Relaxed crystal structures

AsSeI (P21/c), relaxed in r2SCAN+rVV10:
{"group": "P2_1/c", "cell": {"a": 8.903, "b": 4.097, "c": 13.001, "beta": 130.51}, "sites": [["As", "4e", 0.2207, 0.1269, 0.3616], ["Se", "4e", 0.0882, 0.5458, 0.1853], ["I", "4e", 0.3587, -0.0036, 0.0808]]}

SbSeI (Pnma), relaxed in PBE+D3:
{"group": "Pnma", "cell": {"a": 8.64, "b": 4.112, "c": 10.402}, "sites": [["Sb", "4c", 0.1232, 0.25, 0.1289], ["Se", "4c", 0.8317, 0.25, 0.0499], ["I", "4c", 0.5156, 0.25, 0.8278]]}

As3Se4I (R3m), relaxed in PBE+D3:
{"group": "R3m", "cell": {"a": 3.809, "c": 46.559}, "sites": [["Se", "3a", 0, 0, 0], ["As", "3a", 0, 0, 0.3702], ["Se", "3a", 0, 0, 0.7348], ["Se", "3a", 0, 0, 0.126], ["As", "3a", 0, 0, 0.4896], ["I", "3a", 0, 0, 0.866], ["Se", "3a", 0, 0, 0.2652], ["As", "3a", 0, 0, 0.6295]]}

As4Se5I2 (R-3m), relaxed in r2SCAN+rVV10:
{"group": "R-3m", "cell": {"a": 3.833, "c": 67.626}, "sites": [["Se", "3a", 0, 0, 0], ["As", "6c", 0, 0, 0.3589], ["Se", "6c", 0, 0, 0.7134], ["I", "6c", 0, 0, 0.0943], ["As", "6c", 0, 0, 0.4571], ["Se", "6c", 0, 0, 0.811]]}
